Relaxed structures from a DFT study of these cases:
- MoOF4 adsorbed on a full inhibitor layer of butanethiol (bound by BuSH → C4H9S* + ½ H2; 5.6 per nm²) on bare TiN(100)
- the reaction [C4H9S]* + MoOF4 → F* + [C4H9S]MoOF3* at a full inhibitor layer of butanethiol (bound by BuSH → C4H9S* + ½ H2; 5.6 per nm²) on bare TiN(100)
- the reaction MoOF4 → MoOF3* + F* at a full inhibitor layer of butanethiol (bound by BuSH → C4H9S* + ½ H2; 5.6 per nm²) on bare TiN(100)
- MoOF4 adsorbed on a full inhibitor layer of butanethiol (bound by BuSH → C4H9S* + ½ H2; 5.6 per nm²), less one molecule per cell, on bare TiN(100)
- the reaction MoOF4 → MoOF3* + F* at a full inhibitor layer of butanethiol (bound by BuSH → C4H9S* + ½ H2; 5.6 per nm²), less one molecule per cell, on bare TiN(100)
- the reaction [C4H9S]* + MoOF4 → F* + [C4H9S]MoOF3* at a full inhibitor layer of butanethiol (bound by BuSH → C4H9S* + ½ H2; 5.6 per nm²), less one molecule per cell, on bare TiN(100)
- the reaction MoOF4 → MoOF4* (between the inhibitors) at a full inhibitor layer of butanethiol (bound by BuSH → C4H9S* + ½ H2; 5.6 per nm²), less one molecule per cell, on bare TiN(100)

They can include metastable forms and reference structures, such as a clean host or a free molecule. Learned potentials proposed many of the starting structures, and made any amorphous part.

A slab (C40F4H90MoN80OS10Ti80), relaxed in r2SCAN+rVV10 with the first 80 atoms held:
306
Lattice="13.3585 0 0 0 13.3585 0 0 0 30" pbc="T T F"
N 0 0 6
N 6.679 0 6
Ti 4.676 0.668 6
Ti 11.355 0.668 6
N 2.672 1.336 6
N 9.351 1.336 6
Ti 0.668 2.004 6
Ti 7.347 2.004 6
N 5.343 2.672 6
N 12.023 2.672 6
Ti 3.34 3.34 6
Ti 10.019 3.34 6
N 1.336 4.008 6
N 8.015 4.008 6
Ti 6.011 4.676 6
Ti 12.691 4.676 6
N 4.008 5.343 6
N 10.687 5.343 6
Ti 2.004 6.011 6
Ti 8.683 6.011 6
N 0 6.679 6
N 6.679 6.679 6
Ti 4.676 7.347 6
Ti 11.355 7.347 6
N 2.672 8.015 6
N 9.351 8.015 6
Ti 0.668 8.683 6
Ti 7.347 8.683 6
N 5.343 9.351 6
N 12.023 9.351 6
Ti 3.34 10.019 6
Ti 10.019 10.019 6
N 1.336 10.687 6
N 8.015 10.687 6
Ti 6.011 11.355 6
Ti 12.691 11.355 6
N 4.008 12.023 6
N 10.687 12.023 6
Ti 2.004 12.691 6
Ti 8.683 12.691 6
Ti 0 0 8.112
Ti 6.679 0 8.112
N 4.676 0.668 8.112
N 11.355 0.668 8.112
Ti 2.672 1.336 8.112
Ti 9.351 1.336 8.112
N 0.668 2.004 8.112
N 7.347 2.004 8.112
Ti 5.343 2.672 8.112
Ti 12.023 2.672 8.112
N 3.34 3.34 8.112
N 10.019 3.34 8.112
Ti 1.336 4.008 8.112
Ti 8.015 4.008 8.112
N 6.011 4.676 8.112
N 12.691 4.676 8.112
Ti 4.008 5.343 8.112
Ti 10.687 5.343 8.112
N 2.004 6.011 8.112
N 8.683 6.011 8.112
Ti 0 6.679 8.112
Ti 6.679 6.679 8.112
N 4.676 7.347 8.112
N 11.355 7.347 8.112
Ti 2.672 8.015 8.112
Ti 9.351 8.015 8.112
N 0.668 8.683 8.112
N 7.347 8.683 8.112
Ti 5.343 9.351 8.112
Ti 12.023 9.351 8.112
N 3.34 10.019 8.112
N 10.019 10.019 8.112
Ti 1.336 10.687 8.112
Ti 8.015 10.687 8.112
N 6.011 11.355 8.112
N 12.691 11.355 8.112
Ti 4.008 12.023 8.112
Ti 10.687 12.023 8.112
N 2.004 12.691 8.112
N 8.683 12.691 8.112
Ti 4.664 0.649 10.223
Ti 11.378 0.665 10.233
Ti 0.675 1.988 10.243
Ti 7.355 1.993 10.215
Ti 3.319 3.338 10.22
N 1.329 4 10.247
Ti 6.008 4.676 10.227
Ti 1.989 6.013 10.205
Ti 8.691 6.038 10.206
N 13.347 6.69 10.226
Ti 4.682 7.355 10.216
Ti 11.335 7.374 10.244
N 9.346 8.027 10.241
Ti 0.664 8.679 10.219
Ti 7.361 8.666 10.242
N 12.022 9.35 10.249
Ti 3.327 10.015 10.241
Ti 10.02 10.006 10.225
Ti 12.675 11.338 10.235
Ti 6.026 11.373 10.217
Ti 2.012 12.702 10.227
Ti 8.686 12.682 10.224
N 6.682 0.006 10.253
N 2.675 1.337 10.258
N 9.361 1.333 10.28
N 5.338 2.667 10.263
N 12.024 2.667 10.258
Ti 10.019 3.338 10.25
N 8.014 4.01 10.269
Ti 12.7 4.667 10.321
N 4.001 5.346 10.261
N 10.684 5.347 10.269
N 6.68 6.671 10.262
N 2.671 8.013 10.27
N 5.346 9.36 10.273
N 1.33 10.689 10.285
N 8.016 10.678 10.253
N 4.011 12.007 10.279
N 10.685 12.021 10.263
N 0.008 13.346 10.293
N 1.98 6.003 12.21
N 8.713 6.04 12.207
N 4.731 7.38 12.234
N 10.028 10.039 12.245
N 6.072 11.395 12.247
N 2.063 12.706 12.231
N 4.691 0.646 12.282
N 11.385 0.653 12.252
Ti 9.351 1.3 12.336
N 7.369 2.036 12.265
Ti 5.326 2.672 12.28
N 3.361 3.366 12.279
N 5.921 4.645 12.274
N 12.662 4.694 12.291
N 11.319 7.376 12.273
N 7.31 8.626 12.306
N 0.697 8.69 12.318
N 3.266 9.98 12.304
N 12.636 11.331 12.27
N 8.655 12.667 12.273
N 0.702 1.961 12.367
Ti 12.025 2.663 12.43
N 9.992 3.341 12.366
Ti 1.322 4.003 12.4
Ti 7.995 3.993 12.392
Ti 3.997 5.372 12.372
Ti 10.592 5.396 12.371
Ti 6.697 6.625 12.358
Ti 2.687 7.99 12.378
Ti 5.317 9.362 12.375
Ti 1.33 10.691 12.404
Ti 7.992 10.7 12.363
Ti 4.032 12.003 12.404
Ti 0.029 13.317 12.425
Ti 6.694 0.03 12.473
Ti 2.709 1.329 12.516
Ti 0.034 6.703 12.474
Ti 12.01 9.338 12.496
Ti 10.685 12.033 12.471
Ti 9.318 8.128 12.799
Mo 13.002 4.698 14.345
F 11.018 5.296 14.327
O 0.008 6.577 14.291
F 1.586 4.154 14.368
F 9.486 7.279 14.366
S 7.567 5.252 14.504
S 3.741 6.799 14.532
S 4.941 10.795 14.482
S 8.59 9.855 14.569
S 1.075 12.171 14.556
S 7.008 0.958 14.684
S 10.607 13.062 14.653
S 3.457 1.338 14.769
S 11.975 9.372 14.775
S 12.044 2.564 14.883
H 5.38 4.395 15.144
H 6.484 8.812 15.205
H 2.775 10.07 15.294
H 10.04 3.772 15.379
C 6.356 4.507 15.633
H 1.723 6.051 15.616
H 11.462 7.161 15.559
H 9.884 2.041 15.716
H 1.756 2.781 15.652
C 7.472 8.924 15.659
C 3.778 10.158 15.726
C 10.523 2.915 15.847
H 7.922 7.932 15.754
H 12.46 11.58 15.797
H 8.819 12.005 15.834
H 1.367 1.088 15.87
H 6.723 3.507 15.873
C 2.754 6.156 15.928
H 5.41 13.044 15.91
C 2.162 1.826 15.955
C 11.426 8.15 16.003
H 4.121 9.151 15.971
C 0.149 11.681 16.053
C 9.842 12.263 16.099
C 6.387 0.094 16.161
H 3.142 5.158 16.153
H 10.385 8.407 16.197
F 13.241 4.92 16.28
H 0.513 10.684 16.313
H 10.371 11.319 16.268
H 7.053 12.619 16.392
H 5.752 6.315 16.625
H 3.359 12.029 16.698
C 6.265 5.382 16.881
H 2.3 7.996 16.917
H 6.929 10.6 16.886
H 13.155 0.219 16.987
H 5.59 1.861 17.049
H 13.291 7.947 17.035
C 7.393 9.616 17.011
C 3.783 11.052 16.96
H 9.269 0.686 17.149
H 7.281 5.66 17.183
C 2.795 7.049 17.155
C 0.299 12.632 17.226
C 6.278 1.059 17.33
C 10.836 3.194 17.307
C 12.256 8.212 17.272
H 4.82 11.234 17.26
C 9.866 13.146 17.333
C 2.662 1.952 17.382
H 3.549 2.594 17.403
H 11.652 3.917 17.376
H 3.827 7.293 17.429
H 8.409 9.792 17.382
H 1.35 12.87 17.412
H 10.886 0.126 17.538
H 7.248 1.532 17.521
H 9.337 4.702 17.571
H 5.601 8.632 17.675
H 12.259 9.233 17.673
H 2.979 0.979 17.777
H 11.181 2.278 17.798
H 1.274 3.524 17.843
H 4.556 4.425 17.782
H 2.005 10.212 17.84
H 8.749 3.077 17.86
H 11.762 6.229 17.93
H 9.559 7.381 17.939
C 9.606 3.742 18.026
H 1.093 6.062 18.014
C 6.617 8.813 18.044
C 5.584 4.69 18.054
C 3.036 10.435 18.137
H 0.686 1.929 18.232
H 7.079 7.829 18.159
C 1.578 2.562 18.268
H 6.101 3.747 18.253
C 2.088 6.386 18.335
C 11.702 7.248 18.325
H 12.025 11.691 18.263
H 8.306 12.036 18.305
H 3.491 9.471 18.379
H 4.81 13.273 18.391
C 13.041 12.031 18.488
C 5.775 0.382 18.6
H 2.63 5.473 18.606
C 9.3 12.421 18.551
C 10.27 7.565 18.748
H 0.241 11.133 18.771
H 9.913 11.539 18.774
H 6.453 12.927 18.877
H 10.172 8.616 19.042
H 5.045 6.476 19.17
H 12.356 7.28 19.202
H 2.619 12.3 19.177
C 5.578 5.535 19.32
H 1.396 8.19 19.321
H 6.11 10.506 19.3
H 12.44 0.545 19.406
C 6.563 9.515 19.393
C 3.038 11.311 19.382
H 4.892 2.123 19.538
C 9.845 3.915 19.519
H 8.614 0.851 19.556
H 6.599 5.781 19.628
H 9.961 6.953 19.598
C 1.978 7.293 19.552
C 2.022 2.741 19.712
H 10.691 4.582 19.7
C 13.012 13.006 19.656
C 5.625 1.348 19.767
H 2.876 3.421 19.779
H 7.568 9.649 19.802
H 4.052 11.458 19.759
C 9.213 13.322 19.774
H 2.963 7.621 19.899
H 0.662 13.331 19.924
H 6.571 1.845 19.998
H 10.073 2.956 19.991
H 8.971 4.335 20.021
H 10.202 0.301 20.087
H 5.098 5.008 20.148
H 5.977 8.948 20.12
H 2.328 1.791 20.158
H 2.448 10.86 20.183
H 1.22 3.157 20.327
H 1.488 6.782 20.384
H 12.56 12.556 20.542
H 8.75 12.809 20.62
H 5.291 0.832 20.671

A slab (C40F4H90MoN80OS10Ti80), relaxed in r2SCAN+rVV10 with the first 80 atoms held:
306
Lattice="13.3585 0 0 0 13.3585 0 0 0 30" pbc="T T F"
N 0 0 6
N 6.679 0 6
Ti 4.676 0.668 6
Ti 11.355 0.668 6
N 2.672 1.336 6
N 9.351 1.336 6
Ti 0.668 2.004 6
Ti 7.347 2.004 6
N 5.343 2.672 6
N 12.023 2.672 6
Ti 3.34 3.34 6
Ti 10.019 3.34 6
N 1.336 4.008 6
N 8.015 4.008 6
Ti 6.011 4.676 6
Ti 12.691 4.676 6
N 4.008 5.343 6
N 10.687 5.343 6
Ti 2.004 6.011 6
Ti 8.683 6.011 6
N 0 6.679 6
N 6.679 6.679 6
Ti 4.676 7.347 6
Ti 11.355 7.347 6
N 2.672 8.015 6
N 9.351 8.015 6
Ti 0.668 8.683 6
Ti 7.347 8.683 6
N 5.343 9.351 6
N 12.023 9.351 6
Ti 3.34 10.019 6
Ti 10.019 10.019 6
N 1.336 10.687 6
N 8.015 10.687 6
Ti 6.011 11.355 6
Ti 12.691 11.355 6
N 4.008 12.023 6
N 10.687 12.023 6
Ti 2.004 12.691 6
Ti 8.683 12.691 6
Ti 0 0 8.112
Ti 6.679 0 8.112
N 4.676 0.668 8.112
N 11.355 0.668 8.112
Ti 2.672 1.336 8.112
Ti 9.351 1.336 8.112
N 0.668 2.004 8.112
N 7.347 2.004 8.112
Ti 5.343 2.672 8.112
Ti 12.023 2.672 8.112
N 3.34 3.34 8.112
N 10.019 3.34 8.112
Ti 1.336 4.008 8.112
Ti 8.015 4.008 8.112
N 6.011 4.676 8.112
N 12.691 4.676 8.112
Ti 4.008 5.343 8.112
Ti 10.687 5.343 8.112
N 2.004 6.011 8.112
N 8.683 6.011 8.112
Ti 0 6.679 8.112
Ti 6.679 6.679 8.112
N 4.676 7.347 8.112
N 11.355 7.347 8.112
Ti 2.672 8.015 8.112
Ti 9.351 8.015 8.112
N 0.668 8.683 8.112
N 7.347 8.683 8.112
Ti 5.343 9.351 8.112
Ti 12.023 9.351 8.112
N 3.34 10.019 8.112
N 10.019 10.019 8.112
Ti 1.336 10.687 8.112
Ti 8.015 10.687 8.112
N 6.011 11.355 8.112
N 12.691 11.355 8.112
Ti 4.008 12.023 8.112
Ti 10.687 12.023 8.112
N 2.004 12.691 8.112
N 8.683 12.691 8.112
Ti 4.665 0.651 10.229
Ti 11.377 0.663 10.22
Ti 0.681 1.992 10.248
Ti 7.352 1.993 10.226
N 12.024 2.668 10.248
Ti 3.32 3.34 10.224
Ti 6.001 4.674 10.234
Ti 12.684 4.672 10.219
N 10.686 5.343 10.246
Ti 1.985 6.009 10.227
Ti 8.688 6.017 10.21
Ti 4.679 7.346 10.21
Ti 11.357 7.362 10.228
Ti 0.652 8.69 10.232
Ti 7.327 8.672 10.236
Ti 3.32 10.015 10.246
Ti 10.049 10.027 10.221
Ti 12.692 11.345 10.231
Ti 6.029 11.374 10.224
Ti 2.016 12.703 10.224
Ti 8.674 12.686 10.231
N 6.681 0.005 10.256
N 2.677 1.34 10.261
N 9.358 1.327 10.281
N 5.338 2.665 10.268
Ti 10.015 3.327 10.252
N 1.326 4.002 10.257
N 8.01 4.007 10.267
N 3.996 5.344 10.259
N 6.679 6.667 10.268
N 13.349 6.683 10.253
N 2.665 8.012 10.272
N 9.344 8.027 10.261
N 12.026 9.349 10.251
N 5.333 9.362 10.264
N 1.333 10.691 10.285
N 8.022 10.673 10.269
N 4.014 12.008 10.279
N 10.686 12.028 10.253
N 0.011 13.352 10.28
N 11.41 0.683 12.243
N 12.666 4.666 12.245
N 8.729 6.054 12.235
N 4.715 7.376 12.229
N 2.068 12.708 12.235
N 4.689 0.64 12.285
N 7.373 2.03 12.283
Ti 5.322 2.67 12.293
Ti 11.99 2.662 12.34
N 3.326 3.385 12.313
N 5.93 4.642 12.281
Ti 10.673 5.352 12.332
N 1.968 5.996 12.263
N 11.32 7.367 12.299
Ti 2.678 7.986 12.344
N 7.257 8.636 12.271
N 0.697 8.684 12.316
N 3.258 9.986 12.3
N 10.077 10.052 12.258
N 12.644 11.348 12.256
N 6.083 11.385 12.253
N 8.647 12.651 12.273
Ti 9.349 1.29 12.361
N 0.687 1.974 12.376
N 9.996 3.326 12.377
Ti 1.332 4 12.357
Ti 8.028 4.002 12.378
Ti 3.985 5.365 12.391
Ti 6.682 6.629 12.374
Ti 0.003 6.682 12.375
Ti 9.341 8.041 12.363
Ti 5.333 9.356 12.368
Ti 1.316 10.706 12.413
Ti 8.024 10.67 12.364
Ti 4.035 11.994 12.393
Ti 10.705 12.032 12.391
Ti 0.04 13.347 12.42
Ti 6.692 0.016 12.483
Ti 2.7 1.341 12.505
Ti 12.019 9.342 12.514
F 0.961 4.116 14.283
F 10.901 5.398 14.272
O 13.303 6.402 14.381
S 7.673 5.294 14.488
S 8.852 9.361 14.459
S 4.958 10.74 14.48
S 1.007 12.266 14.548
S 10.524 13.164 14.543
S 3.894 6.67 14.554
S 6.937 0.916 14.709
S 12.676 9.12 14.749
S 3.461 1.417 14.754
S 12.019 2.764 14.972
H 6.689 8.46 15.098
H 5.591 4.295 15.239
H 2.759 10.02 15.197
Mo 12.675 5.066 15.317
H 8.591 12.095 15.485
H 9.826 2.078 15.617
H 9.939 3.84 15.562
C 7.653 8.608 15.599
H 2.116 3.144 15.744
C 6.573 4.485 15.689
H 2.108 5.524 15.668
C 3.743 10.106 15.672
H 12.332 11.645 15.701
H 1.302 1.586 15.79
H 8.049 7.621 15.846
C 9.607 12.278 15.836
C 10.442 2.933 15.902
H 7.022 3.513 15.908
H 10.909 7.948 15.855
H 4.068 9.099 15.938
H 10.081 11.302 15.948
H 5.236 13.114 15.914
C 2.259 2.089 15.954
C 3.072 5.895 15.986
C 0.009 11.802 15.999
C 11.561 8.775 16.144
C 6.249 0.066 16.166
H 3.68 5.027 16.267
H 10.923 9.643 16.316
H 0.411 10.836 16.31
H 6.835 12.527 16.372
F 11.494 5.71 16.623
H 7.072 10.427 16.579
H 3.242 11.97 16.619
H 5.856 6.221 16.731
F 0.446 4.708 16.767
H 12.918 0.351 16.895
C 6.471 5.341 16.944
H 2.263 7.676 16.873
C 7.504 9.458 16.851
C 3.689 11.008 16.898
H 9.061 0.604 17.046
H 5.619 1.875 17.1
C 0.1 12.789 17.149
C 9.636 13.039 17.148
H 7.47 5.719 17.189
C 2.945 6.864 17.155
H 12.973 7.561 17.235
H 4.712 11.223 17.227
H 3.922 7.331 17.334
H 8.498 9.655 17.265
H 1.144 13.074 17.314
C 6.24 1.012 17.354
C 2.743 1.906 17.383
C 10.709 2.967 17.404
C 12.333 8.432 17.408
H 10.666 13.338 17.36
H 7.248 1.403 17.525
H 3.688 2.445 17.514
H 5.648 8.593 17.504
H 2.969 0.85 17.571
H 11.554 3.621 17.632
H 12.998 9.26 17.677
H 1.914 10.112 17.728
H 10.991 1.971 17.754
H 9.213 4.451 17.763
H 4.928 4.208 17.939
C 6.645 8.788 17.915
H 8.639 2.807 17.969
C 2.93 10.369 18.052
H 8.08 11.901 18.1
H 1.498 3.455 18.19
C 9.489 3.47 18.164
C 5.935 4.584 18.151
H 10.65 7.394 18.243
H 7.072 7.81 18.154
H 11.883 11.792 18.232
H 0.79 1.867 18.28
H 6.557 3.7 18.317
H 1.466 5.818 18.32
H 3.41 9.42 18.303
C 9.099 12.228 18.32
C 1.73 2.413 18.405
H 9.689 11.31 18.427
C 12.895 12.166 18.426
C 2.471 6.219 18.456
H 4.714 13.356 18.477
C 5.729 0.368 18.638
C 11.377 8.148 18.563
H 3.113 5.361 18.689
H 0.134 11.284 18.68
H 10.807 9.058 18.79
H 6.34 12.85 18.875
H 6.082 10.589 18.99
H 2.433 12.22 19.075
C 6.527 9.611 19.19
H 5.308 6.33 19.28
C 2.877 11.246 19.295
H 12.303 0.661 19.394
C 5.917 5.434 19.413
H 1.8 8.033 19.435
H 8.564 0.587 19.521
H 5.103 2.194 19.619
H 12.655 6.746 19.601
C 2.473 7.193 19.627
H 7.51 9.782 19.638
C 9.118 13.01 19.624
C 12.881 13.118 19.613
C 9.737 3.574 19.661
H 6.928 5.759 19.676
H 3.881 11.424 19.69
C 5.741 1.332 19.816
C 2.225 2.289 19.839
H 3.47 7.605 19.808
C 12.101 7.665 19.811
H 0.534 0.078 19.871
H 10.525 4.301 19.87
H 5.903 9.109 19.933
H 10.138 13.263 19.916
H 6.748 1.709 20.013
H 3.059 2.97 20.023
H 2.578 1.277 20.061
H 10.05 2.614 20.078
H 2.285 10.782 20.087
H 8.838 3.893 20.194
H 12.819 8.41 20.164
H 5.514 4.879 20.264
H 8.664 12.445 20.441
H 2.141 6.707 20.547
H 12.446 12.645 20.496
H 1.438 2.533 20.555
H 11.406 7.46 20.627
H 5.38 0.853 20.729

A slab (C40F4H90MoN80OS10Ti80, net moment 2.1 μB), relaxed in r2SCAN+rVV10 with the first 80 atoms held:
306
Lattice="13.3585 0 0 0 13.3585 0 0 0 30" pbc="T T F"
N 0 0 6
N 6.679 0 6
Ti 4.676 0.668 6
Ti 11.355 0.668 6
N 2.672 1.336 6
N 9.351 1.336 6
Ti 0.668 2.004 6
Ti 7.347 2.004 6
N 5.343 2.672 6
N 12.023 2.672 6
Ti 3.34 3.34 6
Ti 10.019 3.34 6
N 1.336 4.008 6
N 8.015 4.008 6
Ti 6.011 4.676 6
Ti 12.691 4.676 6
N 4.008 5.343 6
N 10.687 5.343 6
Ti 2.004 6.011 6
Ti 8.683 6.011 6
N 0 6.679 6
N 6.679 6.679 6
Ti 4.676 7.347 6
Ti 11.355 7.347 6
N 2.672 8.015 6
N 9.351 8.015 6
Ti 0.668 8.683 6
Ti 7.347 8.683 6
N 5.343 9.351 6
N 12.023 9.351 6
Ti 3.34 10.019 6
Ti 10.019 10.019 6
N 1.336 10.687 6
N 8.015 10.687 6
Ti 6.011 11.355 6
Ti 12.691 11.355 6
N 4.008 12.023 6
N 10.687 12.023 6
Ti 2.004 12.691 6
Ti 8.683 12.691 6
Ti 0 0 8.112
Ti 6.679 0 8.112
N 4.676 0.668 8.112
N 11.355 0.668 8.112
Ti 2.672 1.336 8.112
Ti 9.351 1.336 8.112
N 0.668 2.004 8.112
N 7.347 2.004 8.112
Ti 5.343 2.672 8.112
Ti 12.023 2.672 8.112
N 3.34 3.34 8.112
N 10.019 3.34 8.112
Ti 1.336 4.008 8.112
Ti 8.015 4.008 8.112
N 6.011 4.676 8.112
N 12.691 4.676 8.112
Ti 4.008 5.343 8.112
Ti 10.687 5.343 8.112
N 2.004 6.011 8.112
N 8.683 6.011 8.112
Ti 0 6.679 8.112
Ti 6.679 6.679 8.112
N 4.676 7.347 8.112
N 11.355 7.347 8.112
Ti 2.672 8.015 8.112
Ti 9.351 8.015 8.112
N 0.668 8.683 8.112
N 7.347 8.683 8.112
Ti 5.343 9.351 8.112
Ti 12.023 9.351 8.112
N 3.34 10.019 8.112
N 10.019 10.019 8.112
Ti 1.336 10.687 8.112
Ti 8.015 10.687 8.112
N 6.011 11.355 8.112
N 12.691 11.355 8.112
Ti 4.008 12.023 8.112
Ti 10.687 12.023 8.112
N 2.004 12.691 8.112
N 8.683 12.691 8.112
Ti 4.673 0.65 10.224
Ti 11.379 0.661 10.221
Ti 0.669 1.992 10.247
Ti 7.345 2 10.224
Ti 3.319 3.345 10.221
Ti 5.999 4.672 10.237
Ti 12.684 4.684 10.226
Ti 1.972 6.016 10.224
Ti 8.694 6.017 10.215
Ti 4.677 7.346 10.211
Ti 11.367 7.362 10.229
Ti 0.653 8.677 10.233
Ti 7.327 8.671 10.233
N 12.028 9.348 10.25
Ti 3.321 10.013 10.243
Ti 10.048 10.025 10.218
Ti 12.694 11.34 10.232
Ti 6.029 11.373 10.216
N 10.69 12.026 10.249
Ti 2.013 12.701 10.22
Ti 8.679 12.687 10.226
N 6.686 0.005 10.252
N 2.676 1.341 10.264
N 9.358 1.331 10.28
N 5.333 2.667 10.276
N 12.022 2.672 10.257
Ti 10.019 3.331 10.257
N 1.324 4.002 10.256
N 8.011 4.011 10.269
N 3.991 5.347 10.264
N 10.686 5.344 10.258
N 6.68 6.665 10.264
N 13.347 6.685 10.256
N 2.665 8.012 10.271
N 9.347 8.026 10.264
N 5.334 9.362 10.261
N 1.334 10.686 10.285
N 8.023 10.673 10.262
N 4.014 12.008 10.277
N 0.01 13.351 10.287
N 11.4 0.684 12.249
N 12.67 4.668 12.24
N 1.957 5.998 12.244
N 8.731 6.054 12.244
N 4.724 7.376 12.224
N 10.068 10.051 12.247
N 6.088 11.388 12.237
N 2.069 12.708 12.228
N 4.709 0.628 12.262
Ti 9.342 1.292 12.344
N 7.367 2.035 12.269
Ti 5.302 2.664 12.319
N 3.314 3.393 12.299
N 5.917 4.642 12.284
N 11.325 7.374 12.299
N 7.253 8.633 12.261
N 0.7 8.677 12.328
N 3.265 9.986 12.305
N 12.657 11.339 12.259
N 8.662 12.651 12.27
N 0.685 1.971 12.374
Ti 11.988 2.658 12.371
N 9.993 3.332 12.381
Ti 1.335 4 12.367
Ti 8.02 4.008 12.378
Ti 3.986 5.375 12.379
Ti 10.673 5.356 12.383
Ti 6.683 6.635 12.37
Ti 2.677 7.99 12.367
Ti 9.33 8.047 12.364
Ti 5.333 9.358 12.361
Ti 1.332 10.709 12.398
Ti 8.022 10.676 12.354
Ti 4.044 11.999 12.397
Ti 10.703 12.024 12.41
Ti 0.035 13.34 12.436
Ti 6.703 0.016 12.476
Ti 2.691 1.333 12.461
Ti 12.011 9.344 12.535
Ti 0.002 6.685 12.562
F 1.061 4.082 14.272
F 10.921 5.395 14.28
O 13.307 6.407 14.365
S 8.798 9.377 14.438
S 7.607 5.318 14.489
S 3.781 6.811 14.522
S 5.005 10.789 14.468
S 1.087 12.272 14.557
S 10.641 13.044 14.576
S 7.097 0.917 14.682
S 3.656 1.432 14.657
S 12.43 9.272 14.806
S 11.988 2.695 14.979
H 5.449 4.416 15.141
H 6.635 8.48 15.095
H 2.839 10.093 15.292
H 9.891 3.782 15.419
Mo 12.76 4.945 15.396
H 9.754 2.019 15.514
C 6.416 4.559 15.638
H 1.831 5.918 15.563
C 7.606 8.623 15.583
H 8.845 11.838 15.613
H 2.518 3.267 15.719
H 11.027 7.539 15.697
C 3.842 10.184 15.723
H 1.565 1.798 15.784
C 10.358 2.878 15.812
H 8.005 7.634 15.818
C 2.574 2.198 15.91
H 6.812 3.569 15.88
C 2.82 6.161 15.926
H 12.497 11.704 15.865
C 9.866 12.085 15.906
H 4.178 9.181 15.991
H 10.414 11.144 15.985
H 5.479 13.14 15.998
C 11.369 8.507 16.068
C 0.19 11.855 16.091
C 6.514 0.067 16.183
H 3.3 5.226 16.228
H 10.488 9.141 16.179
H 7.094 12.514 16.344
H 0.594 10.889 16.402
H 5.761 6.351 16.618
H 7.019 10.424 16.599
F 11.569 5.556 16.738
H 3.407 12.071 16.652
F 0.543 4.432 16.81
H 2.165 8.01 16.799
C 7.483 9.463 16.845
H 13.183 0.443 16.935
C 6.289 5.429 16.882
C 3.849 11.108 16.934
H 9.285 0.39 17.11
C 2.751 7.132 17.096
H 6.024 1.9 17.158
H 7.294 5.725 17.201
H 8.488 9.683 17.22
H 4.886 11.313 17.22
C 0.362 12.882 17.197
C 9.908 12.858 17.208
C 3.102 1.935 17.313
C 10.517 2.962 17.331
H 3.76 7.494 17.326
H 12.886 7.636 17.329
H 1.416 13.156 17.3
C 6.609 1.004 17.377
H 4.106 2.36 17.405
C 12.08 8.371 17.404
H 10.927 13.218 17.381
H 3.217 0.857 17.473
H 7.641 1.342 17.508
H 9.358 4.746 17.497
H 11.456 3.45 17.595
H 5.681 8.548 17.582
H 8.417 3.282 17.725
H 12.544 9.326 17.68
H 10.564 1.96 17.762
H 4.583 4.444 17.769
C 6.692 8.767 17.944
H 2.093 10.265 17.85
C 9.377 3.755 17.961
C 5.601 4.736 18.051
H 1.147 6.145 18.145
H 10.496 7.107 18.116
C 3.124 10.506 18.13
H 2.049 3.591 18.178
H 7.155 7.799 18.155
H 8.415 11.703 18.228
H 1.2 2.084 18.296
H 6.135 3.807 18.273
C 2.195 2.531 18.383
C 2.153 6.51 18.358
H 3.594 9.552 18.382
H 12.193 11.936 18.389
C 9.441 12.037 18.402
C 11.087 7.95 18.487
H 10.045 11.125 18.477
C 13.208 12.321 18.525
H 5.071 0.075 18.553
H 2.738 5.624 18.628
C 6.115 0.376 18.675
H 10.384 8.774 18.665
H 0.456 11.452 18.802
H 6.679 12.817 18.873
H 6.165 10.559 19.049
H 5.024 6.537 19.118
H 2.704 12.387 19.13
C 6.617 9.58 19.227
C 5.559 5.603 19.302
H 1.51 8.351 19.311
H 12.623 0.857 19.408
C 3.135 11.409 19.355
C 9.537 3.892 19.468
C 2.114 7.47 19.539
H 8.942 0.386 19.63
H 6.569 5.86 19.631
H 12.431 6.703 19.628
H 7.614 9.748 19.643
H 5.619 2.206 19.721
H 10.456 4.433 19.706
H 4.153 11.572 19.715
C 9.514 12.818 19.705
C 13.23 13.339 19.655
H 0.886 0.332 19.849
C 2.737 2.357 19.794
C 11.771 7.559 19.788
H 3.115 7.816 19.811
C 6.24 1.321 19.862
H 3.63 2.967 19.945
H 8.701 4.434 19.915
H 10.543 13.088 19.946
H 3.015 1.319 20.003
H 7.269 1.663 19.992
H 9.595 2.912 19.952
H 6.019 9.072 19.987
H 5.058 5.091 20.128
H 12.379 8.379 20.179
H 2.559 10.973 20.175
H 1.68 6.989 20.417
H 2.001 2.663 20.541
H 9.11 12.245 20.543
H 11.045 7.285 20.556
H 12.845 12.914 20.584
H 5.925 0.843 20.792
